Relaxed surfaces of SmYCo4 (F-43m)

Miller indices refer to the conventional cell with roughly a = 7.2 Å. A slab's termination, or an adsorbate's site, needn't be the most stable one. Unless it was free, the lattice is the bulk crystal's, which may come from another functional.

A (110) slab (16 Co, 4 Sm and 4 Y atoms, net moment 21.2 μB), relaxed in r2SCAN:
24
Lattice="5.0966 0 0 0 7.2076 0 0 0 25.6505" pbc="T T F"
Co 0 3.044 8.054
Sm 0 6.79 8.416
Y 2.548 1.914 8.793
Co 1.312 4.531 9.19
Co 3.784 4.531 9.19
Co 2.548 6.383 10.098
Co 0 2.506 10.272
Co 1.331 0.866 11.415
Co 3.766 0.866 11.415
Y 0 5.498 11.477
Sm 2.548 3.584 11.61
Co 0 2.726 12.798
Co 2.548 6.33 12.852
Sm 0 7.187 14.041
Y 2.548 1.895 14.173
Co 1.218 4.47 14.236
Co 3.879 4.47 14.236
Co 2.548 6.11 15.379
Co 0 2.779 15.552
Co 1.236 0.928 16.46
Co 3.861 0.928 16.46
Y 0 5.518 16.858
Sm 2.548 3.186 17.234
Co 2.548 6.648 17.597

A (110) slab with F added as an adsorbate (32 Co, 1 F, 8 Sm and 8 Y atoms, net moment 43.1 μB), relaxed in r2SCAN with the first 26 atoms held:
49
Lattice="5.0966 7.2076 0 -5.0966 7.2076 0 0 0 25.6505" pbc="T T F"
Co 0 3.044 6.804
Co 0 10.251 6.804
Sm 0 6.79 7.166
Sm 0 13.997 7.166
Y -2.548 9.122 7.543
Y 2.548 9.122 7.543
Co -1.312 4.531 7.94
Co 1.312 4.531 7.94
Co -1.312 11.739 7.94
Co 1.312 11.739 7.94
Co -2.548 6.383 8.848
Co 2.548 6.383 8.848
Co 0 2.506 9.022
Co 0 9.714 9.022
Y 0 5.498 10.227
Co -3.766 8.074 10.165
Co -1.331 8.074 10.165
Co 1.331 8.074 10.165
Co 3.766 8.074 10.165
Y 0 12.706 10.227
Sm -2.548 10.791 10.36
Sm 2.548 10.791 10.36
Co 0 2.726 11.548
Co 0 9.934 11.548
Co -2.548 6.33 11.602
Co 2.548 6.33 11.602
Sm 0 14.377 12.785
Sm 0 7.269 12.862
Y -2.542 9.15 12.942
Y 2.542 9.15 12.942
Co -1.314 4.652 13.014
Co 1.314 4.652 13.014
Co -1.252 11.741 12.983
Co 1.252 11.741 12.983
Co 0 2.887 14
Co -2.519 6.225 14.294
Co 2.519 6.225 14.294
Co 0 10.105 14.265
Co -3.934 8.218 15.127
Co 3.934 8.218 15.127
Co -1.294 8.41 15.312
Co 1.294 8.41 15.312
Y 0 12.629 15.623
Y 0 5.98 15.865
Sm -2.082 3.352 16.022
Sm 2.082 3.352 16.022
Co -2.65 6.937 16.445
Co 2.65 6.937 16.445
F 0 4.129 17.113

A (110) slab (32 Co, 8 Sm and 8 Y atoms, net moment 42.2 μB), relaxed in r2SCAN with the first 26 atoms held:
48
Lattice="5.0966 7.2076 0 -5.0966 7.2076 0 0 0 25.6505" pbc="T T F"
Co 0 3.044 6.804
Co 0 10.251 6.804
Sm 0 6.79 7.166
Sm 0 13.997 7.166
Y -2.548 9.122 7.543
Y 2.548 9.122 7.543
Co -1.312 4.531 7.94
Co 1.312 4.531 7.94
Co -1.312 11.739 7.94
Co 1.312 11.739 7.94
Co -2.548 6.383 8.848
Co 2.548 6.383 8.848
Co 0 2.506 9.022
Co 0 9.714 9.022
Y 0 5.498 10.227
Co -3.766 8.074 10.165
Co -1.331 8.074 10.165
Co 1.331 8.074 10.165
Co 3.766 8.074 10.165
Y 0 12.706 10.227
Sm -2.548 10.791 10.36
Sm 2.548 10.791 10.36
Co 0 2.726 11.548
Co 0 9.934 11.548
Co -2.548 6.33 11.602
Co 2.548 6.33 11.602
Sm 0 7.19 12.79
Sm 0 14.394 12.791
Y -2.549 9.104 12.921
Y 2.549 9.104 12.921
Co -1.217 4.472 12.986
Co 1.218 4.472 12.986
Co -1.217 11.679 12.986
Co 1.217 11.679 12.986
Co -2.546 6.111 14.127
Co 2.547 6.112 14.127
Co 0 2.784 14.3
Co 0 9.991 14.302
Co -3.861 8.14 15.207
Co -1.237 8.141 15.207
Co 1.237 8.142 15.208
Co 3.862 8.14 15.208
Y 0.001 5.524 15.608
Y 0 12.731 15.611
Sm -2.549 10.401 15.981
Sm 2.551 10.401 15.98
Co -2.549 6.652 16.342
Co 2.55 6.652 16.342
